Relaxed structures from a DFT study of NH adsorbed on bare Cu(111)

They can include metastable forms and reference structures, such as a clean host or a free molecule. Learned potentials proposed many of the starting structures, and made any amorphous part.

A slab (Cu64HN), relaxed in r2SCAN+rVV10 with the first 32 atoms held:
66
Lattice="10.07 0 0 -5.035 8.7209 0 0 0 23" pbc="T T F"
Cu 0 1.454 5
Cu 2.518 1.454 5
Cu 5.035 1.454 5
Cu 7.553 1.454 5
Cu -1.259 3.634 5
Cu 1.259 3.634 5
Cu 3.776 3.634 5
Cu 6.294 3.634 5
Cu -2.518 5.814 5
Cu 0 5.814 5
Cu 2.518 5.814 5
Cu 5.035 5.814 5
Cu -3.776 7.994 5
Cu -1.259 7.994 5
Cu 1.259 7.994 5
Cu 3.776 7.994 5
Cu 1.259 0.727 7.056
Cu 3.776 0.727 7.056
Cu 6.294 0.727 7.056
Cu 8.811 0.727 7.056
Cu 0 2.907 7.056
Cu 2.518 2.907 7.056
Cu 5.035 2.907 7.056
Cu 7.553 2.907 7.056
Cu -1.259 5.087 7.056
Cu 1.259 5.087 7.056
Cu 3.776 5.087 7.056
Cu 6.294 5.087 7.056
Cu -2.518 7.267 7.056
Cu 0 7.267 7.056
Cu 2.518 7.267 7.056
Cu 5.035 7.267 7.056
Cu 2.49 0.006 9.112
Cu 4.987 0.012 9.123
Cu 7.522 0.022 9.082
Cu 10.062 0.004 9.125
Cu 1.232 2.191 9.093
Cu 3.748 2.193 9.098
Cu 6.268 2.195 9.08
Cu 8.777 2.196 9.082
Cu -0.033 4.378 9.093
Cu 2.488 4.378 9.098
Cu 5.009 4.378 9.098
Cu 7.518 4.396 9.123
Cu -1.294 6.561 9.104
Cu 1.227 6.56 9.093
Cu 3.754 6.558 9.094
Cu 6.274 6.561 9.112
Cu -0.055 1.493 11.121
Cu 2.482 1.51 11.115
Cu 5.014 1.496 11.117
Cu 7.513 1.476 11.129
Cu -1.29 3.635 11.117
Cu 6.246 3.631 11.117
Cu 1.219 3.655 11.133
Cu 3.735 3.657 11.133
Cu -0.012 5.821 11.109
Cu 2.48 5.838 11.133
Cu 4.968 5.817 11.115
Cu 1.242 8.021 11.117
Cu 3.715 8.022 11.121
Cu -2.564 5.749 11.217
Cu -3.882 8.055 11.233
Cu -1.226 8.067 11.217
N -2.544 7.283 12.312
H -2.54 7.281 13.327

A slab (Cu64HN), relaxed in rev-vdW-DF2 with the first 32 atoms held:
66
Lattice="10.204 0 0 -5.102 8.8369 0 0 0 23.3059" pbc="T T F"
Cu 0 1.473 5.066
Cu 2.551 1.473 5.066
Cu 5.102 1.473 5.066
Cu 7.653 1.473 5.066
Cu -1.276 3.682 5.066
Cu 1.276 3.682 5.066
Cu 3.826 3.682 5.066
Cu 6.378 3.682 5.066
Cu -2.551 5.891 5.066
Cu 0 5.891 5.066
Cu 2.551 5.891 5.066
Cu 5.102 5.891 5.066
Cu -3.826 8.1 5.066
Cu -1.276 8.1 5.066
Cu 1.276 8.1 5.066
Cu 3.826 8.1 5.066
Cu 1.276 0.737 7.15
Cu 3.826 0.737 7.15
Cu 6.378 0.737 7.15
Cu 8.928 0.737 7.15
Cu 0 2.946 7.15
Cu 2.551 2.946 7.15
Cu 5.102 2.946 7.15
Cu 7.653 2.946 7.15
Cu -1.276 5.155 7.15
Cu 1.276 5.155 7.15
Cu 3.826 5.155 7.15
Cu 6.378 5.155 7.15
Cu -2.551 7.364 7.15
Cu 0 7.364 7.15
Cu 2.552 7.364 7.15
Cu 5.102 7.364 7.15
Cu 2.549 0.001 9.245
Cu 5.078 0.003 9.232
Cu 7.606 0.009 9.243
Cu 10.176 0.021 9.199
Cu 1.244 2.223 9.199
Cu 3.803 2.218 9.21
Cu 6.353 2.221 9.215
Cu 8.906 2.222 9.197
Cu 2.52 4.434 9.21
Cu 5.075 4.434 9.215
Cu 7.63 4.434 9.215
Cu -0.032 4.454 9.243
Cu -1.29 6.647 9.232
Cu 1.242 6.647 9.224
Cu 3.797 6.646 9.21
Cu 6.358 6.644 9.21
Cu -0.035 1.493 11.276
Cu 2.5 1.51 11.267
Cu 5.071 1.531 11.257
Cu 7.636 1.514 11.264
Cu -1.319 3.676 11.264
Cu 1.249 3.679 11.264
Cu 3.791 3.7 11.28
Cu 6.34 3.703 11.28
Cu -2.617 5.889 11.257
Cu 2.546 5.894 11.25
Cu 5.068 5.912 11.28
Cu -3.885 8.126 11.267
Cu 3.816 8.124 11.264
Cu -0.043 5.817 11.369
Cu -1.384 8.163 11.39
Cu 1.318 8.175 11.37
N -0.02 7.376 12.45
H -0.015 7.372 13.474

A slab (Cu64HN), relaxed in vdW-DF2 with the first 32 atoms held:
66
Lattice="10.6168 0 0 -5.3084 9.1944 0 0 0 24.2489" pbc="T T F"
Cu 0 1.533 5.271
Cu 2.655 1.533 5.271
Cu 5.308 1.533 5.271
Cu 7.963 1.533 5.271
Cu -1.327 3.831 5.271
Cu 1.327 3.831 5.271
Cu 3.981 3.831 5.271
Cu 6.636 3.831 5.271
Cu -2.655 6.13 5.271
Cu 0 6.13 5.271
Cu 2.655 6.13 5.271
Cu 5.308 6.13 5.271
Cu -3.981 8.428 5.271
Cu -1.327 8.428 5.271
Cu 1.327 8.428 5.271
Cu 3.981 8.428 5.271
Cu 1.327 0.766 7.439
Cu 3.981 0.766 7.439
Cu 6.636 0.766 7.439
Cu 9.289 0.766 7.439
Cu 0 3.065 7.439
Cu 2.655 3.065 7.439
Cu 5.308 3.065 7.439
Cu 7.963 3.065 7.439
Cu -1.327 5.363 7.439
Cu 1.327 5.363 7.439
Cu 3.981 5.363 7.439
Cu 6.636 5.363 7.439
Cu -2.655 7.662 7.439
Cu 0 7.662 7.439
Cu 2.655 7.662 7.439
Cu 5.308 7.662 7.439
Cu 10.6 0.016 9.561
Cu 1.304 2.305 9.561
Cu 3.968 2.3 9.576
Cu 6.624 2.303 9.582
Cu 9.28 2.304 9.561
Cu -0.02 4.637 9.628
Cu 2.632 4.605 9.575
Cu 5.293 4.606 9.581
Cu 7.953 4.605 9.582
Cu -1.325 6.908 9.612
Cu 1.303 6.91 9.601
Cu 3.964 6.911 9.575
Cu 6.628 6.907 9.576
Cu -2.632 9.182 9.634
Cu -0.01 9.186 9.611
Cu 2.609 9.192 9.628
Cu -0.018 1.543 11.738
Cu 2.612 1.566 11.727
Cu 5.295 1.607 11.702
Cu 7.97 1.571 11.721
Cu -1.357 3.805 11.721
Cu 1.322 3.812 11.725
Cu 3.96 3.84 11.743
Cu 6.612 3.844 11.74
Cu -2.725 6.104 11.702
Cu 2.688 6.11 11.692
Cu 5.29 6.143 11.743
Cu -4.031 8.448 11.727
Cu 3.995 8.442 11.725
Cu -0.041 5.991 11.89
Cu -1.466 8.509 11.923
Cu 1.427 8.533 11.89
N 0 7.662 12.88
H 0.007 7.658 13.901

A slab (Cu64HN), relaxed in RPBE with the first 32 atoms held:
66
Lattice="10.3882 0 0 -5.1941 8.9965 0 0 0 23.7268" pbc="T T F"
Cu 0 1.5 5.158
Cu 2.598 1.5 5.158
Cu 5.194 1.5 5.158
Cu 7.792 1.5 5.158
Cu -1.299 3.749 5.158
Cu 1.299 3.749 5.158
Cu 3.895 3.749 5.158
Cu 6.493 3.749 5.158
Cu -2.598 5.998 5.158
Cu 0 5.998 5.158
Cu 2.598 5.998 5.158
Cu 5.194 5.998 5.158
Cu -3.895 8.247 5.158
Cu -1.299 8.247 5.158
Cu 1.299 8.247 5.158
Cu 3.895 8.247 5.158
Cu 1.299 0.75 7.279
Cu 3.895 0.75 7.279
Cu 6.493 0.75 7.279
Cu 9.089 0.75 7.279
Cu 0 2.999 7.279
Cu 2.598 2.999 7.279
Cu 5.194 2.999 7.279
Cu 7.792 2.999 7.279
Cu -1.299 5.248 7.279
Cu 1.299 5.248 7.279
Cu 3.895 5.248 7.279
Cu 6.493 5.248 7.279
Cu -2.598 7.497 7.279
Cu 0 7.497 7.279
Cu 2.598 7.497 7.279
Cu 5.194 7.497 7.279
Cu 2.598 0 9.414
Cu 5.17 0.003 9.397
Cu 7.74 0.007 9.412
Cu 10.36 0.021 9.362
Cu 1.266 2.263 9.362
Cu 3.871 2.258 9.373
Cu 6.468 2.261 9.378
Cu 9.067 2.262 9.36
Cu -0.032 4.539 9.412
Cu 2.566 4.514 9.373
Cu 5.167 4.514 9.378
Cu 7.769 4.514 9.378
Cu -1.314 6.766 9.397
Cu 1.264 6.767 9.388
Cu 3.866 6.767 9.373
Cu 6.472 6.764 9.373
Cu 2.597 5.997 11.444
Cu -0.035 1.52 11.47
Cu 2.545 1.536 11.463
Cu 7.774 1.54 11.459
Cu 5.163 1.564 11.451
Cu -1.342 3.743 11.459
Cu 1.271 3.747 11.46
Cu 3.859 3.767 11.475
Cu 6.455 3.77 11.476
Cu -2.668 5.992 11.451
Cu 5.16 6.02 11.475
Cu -3.953 8.273 11.463
Cu 3.883 8.271 11.459
Cu -0.045 5.928 11.584
Cu -1.403 8.307 11.603
Cu 1.336 8.32 11.584
N -0.021 7.509 12.665
H -0.015 7.505 13.688
